Relaxed crystal structures

Li4SiSe4 (I-42m), relaxed in r2SCAN:
{"group": "I-42m", "cell": {"a": 6.154, "c": 10.774}, "sites": [["Li", "4c", 0, 0.5, 0], ["Li", "4e", 0, 0, 0.2931], ["Si", "2a", 0, 0, 0], ["Se", "8i", 0.2099, 0.2099, 0.1257]]}

Ag2Se (Cmcm), relaxed in r2SCAN:
{"group": "Cmcm", "cell": {"a": 4.705, "b": 7.772, "c": 7.509}, "sites": [["Ag", "4a", 0, 0, 0], ["Ag", "4c", 0, 0.4321, 0.25], ["Se", "4c", 0, 0.7827, 0.25]]}

AgCuSe (Cmcm), relaxed in r2SCAN:
{"group": "Cmcm", "cell": {"a": 4.073, "b": 7.25, "c": 8.144}, "sites": [["Ag", "4a", 0, 0, 0], ["Cu", "4c", 0, 0.4553, 0.25], ["Se", "4c", 0, 0.7856, 0.25]]}

AgCuSe (Cmcm), relaxed in r2SCAN:
{"group": "Cmcm", "cell": {"a": 4.571, "b": 8.302, "c": 6.62}, "sites": [["Cu", "4a", 0, 0, 0], ["Ag", "4c", 0, 0.4839, 0.25], ["Se", "4c", 0, 0.8134, 0.25]]}

AgCuSe (C2/m), relaxed in r2SCAN:
{"group": "C2/m", "cell": {"a": 7.685, "b": 5.142, "c": 6.192, "beta": 101.53}, "sites": [["Cu", "4e", 0.25, 0.25, 0], ["Ag", "4i", 0.5524, 0, 0.2608], ["Se", "4i", 0.2051, 0, 0.2939]]}

TlCu3Se2 (P-3m1), relaxed in r2SCAN:
{"group": "P-3m1", "cell": {"a": 5.161, "c": 6.549}, "sites": [["Tl", "1a", 0, 0, 0], ["Cu", "3f", 0.5, 0, 0.5], ["Se", "2d", "1/3", "2/3", 0.2329]]}

TlCu3Se2 (P-3m1), relaxed in r2SCANh:
{"group": "P-3m1", "cell": {"a": 5.214, "c": 6.487}, "sites": [["Tl", "1a", 0, 0, 0], ["Cu", "3f", 0.5, 0, 0.5], ["Se", "2d", "1/3", "2/3", 0.2331]]}

Cu2Se (Cmcm), relaxed in r2SCAN:
{"group": "Cmcm", "cell": {"a": 4.028, "b": 7.466, "c": 7.114}, "sites": [["Cu", "4a", 0, 0, 0], ["Cu", "4c", 0, 0.4854, 0.25], ["Se", "4c", 0, 0.807, 0.25]]}

AgCuSe (P212121), relaxed in r2SCAN:
{"group": "P2_12_12_1", "cell": {"a": 4.362, "b": 6.905, "c": 7.101}, "sites": [["Cu", "4a", 0.7928, 0.1529, 0.4357], ["Ag", "4a", 0.5525, 0.7881, 0.3601], ["Se", "4a", 0.0623, 0.9743, 0.1637]]}
